Relaxed structures: MgPd5Bi

One point defect at a time was put into MgPd5Bi: Mg vacancy; Pd vacancy (10-fold site); Mg interstitial. The perfect cell has 28 atoms. Its lattice was held, and the atoms relaxed.

MgPd5Bi (P4/mmm), relaxed in r2SCAN (VASP):
{"group": "P4/mmm", "cell": {"a": 3.982, "c": 7.717}, "sites": [["Bi", "1d", 0.5, 0.5, 0.5], ["Mg", "1a", 0, 0, 0], ["Pd", "1c", 0.5, 0.5, 0], ["Pd", "4i", 0, 0.5, 0.2512]]}

MgPd5Bi (P4/mmm), relaxed in PBEsol (VASP):
{"group": "P4/mmm", "cell": {"a": 3.937, "c": 7.71}, "sites": [["Bi", "1d", 0.5, 0.5, 0.5], ["Mg", "1a", 0, 0, 0], ["Pd", "1c", 0.5, 0.5, 0], ["Pd", "4i", 0, 0.5, 0.2513]]}

A neutral Mg vacancy in MgPd5Bi (P4/mmm), 28-atom cell, relaxed in r2SCAN (VASP):
{"group": "I4/mmm", "cell": {"a": 7.965, "c": 15.435}, "sites": [["Bi", "8f", 0.25, 0.25, 0.25], ["Mg", "2b", 0, 0, 0.5], ["Mg", "4c", 0, 0.5, 0], ["Pd", "8h", 0.2497, 0.2497, 0], ["Pd", "16n", 0, 0.245, 0.1237], ["Pd", "16n", 0, 0.2519, 0.3748]]}

A neutral Mg vacancy in MgPd5Bi (P4/mmm), 28-atom cell, relaxed in PBEsol (VASP):
{"group": "I4/mmm", "cell": {"a": 7.874, "c": 15.42}, "sites": [["Bi", "8f", 0.25, 0.25, 0.25], ["Mg", "2b", 0, 0, 0.5], ["Mg", "4c", 0, 0.5, 0], ["Pd", "8h", 0.249, 0.249, 0], ["Pd", "16n", 0, 0.2442, 0.1232], ["Pd", "16n", 0, 0.2522, 0.3748]]}

A neutral Pd vacancy (10-fold site) in MgPd5Bi (P4/mmm), 28-atom cell, relaxed in r2SCAN (VASP):
27
Lattice="0 7.9648 0 -7.9648 0 0 3.9824 3.9824 7.7175" pbc="T T T"
Mg 0 0.016 0.002
Pd -6 1.991 0.026
Pd -1.965 1.991 0.026
Mg -3.982 3.984 0.015
Mg 0 3.966 0.002
Pd -5.985 5.974 0.001
Pd -1.98 5.974 0.001
Mg -3.982 7.964 0.015
Pd -3.982 1.991 1.947
Pd -5.998 3.963 1.939
Pd -1.967 3.963 1.939
Pd -3.982 5.974 1.943
Pd 0 5.974 1.922
Pd -5.998 7.984 1.939
Pd -1.967 7.984 1.939
Bi -1.937 1.991 3.827
Bi 1.937 1.991 3.827
Bi -1.974 5.974 3.86
Bi 1.974 5.974 3.86
Pd -3.982 9.956 5.723
Pd -1.995 3.98 5.779
Pd 1.995 3.98 5.779
Pd -3.982 5.974 5.787
Pd 0 5.974 5.801
Pd -1.995 7.967 5.779
Pd 1.995 7.967 5.779
Pd 0 9.956 5.782

A neutral Pd vacancy (10-fold site) in MgPd5Bi (P4/mmm), 28-atom cell, relaxed in PBEsol (VASP):
27
Lattice="0 7.8736 0 -7.8736 0 0 3.9368 3.9368 7.7098" pbc="T T T"
Mg 0 0.025 0.011
Pd -5.919 1.968 0.02
Pd -1.955 1.968 0.02
Mg -3.937 3.938 0.014
Mg 0 3.911 0.011
Pd -5.92 5.905 0.003
Pd -1.954 5.905 0.003
Mg -3.937 7.873 0.014
Pd -3.937 1.968 1.95
Pd -5.928 3.917 1.938
Pd -1.946 3.917 1.938
Pd -3.937 5.905 1.939
Pd 0 5.905 1.924
Pd -5.928 7.893 1.938
Pd -1.946 7.893 1.938
Bi -1.911 1.968 3.821
Bi 1.911 1.968 3.821
Bi -1.956 5.905 3.853
Bi 1.956 5.905 3.853
Pd -3.937 9.842 5.724
Pd -1.972 3.934 5.771
Pd 1.972 3.934 5.771
Pd -3.937 5.905 5.781
Pd 0 5.905 5.784
Pd -1.972 7.877 5.771
Pd 1.972 7.877 5.771
Pd 0 9.842 5.778

A neutral Mg interstitial in MgPd5Bi (P4/mmm), 28-atom cell, relaxed in r2SCAN (VASP):
{"group": "I4/mmm", "cell": {"a": 7.965, "c": 15.435}, "sites": [["Bi", "8h", 0.2343, 0.2343, 0.5], ["Mg", "2a", 0, 0, 0], ["Mg", "4d", 0, 0.5, 0.25], ["Mg", "4e", 0, 0, 0.2445], ["Pd", "8f", 0.25, 0.25, 0.25], ["Pd", "16n", 0, 0.2492, 0.3709], ["Pd", "16n", 0, 0.2523, 0.121]]}

A neutral Mg interstitial in MgPd5Bi (P4/mmm), 28-atom cell, relaxed in PBEsol (VASP):
{"group": "I4/mmm", "cell": {"a": 7.874, "c": 15.42}, "sites": [["Bi", "8h", 0.2332, 0.2332, 0], ["Mg", "2b", 0, 0, 0.5], ["Mg", "4d", 0, 0.5, 0.25], ["Mg", "4e", 0, 0, 0.2561], ["Pd", "8f", 0.25, 0.25, 0.25], ["Pd", "16n", 0, 0.2488, 0.1292], ["Pd", "16n", 0, 0.2531, 0.3793]]}
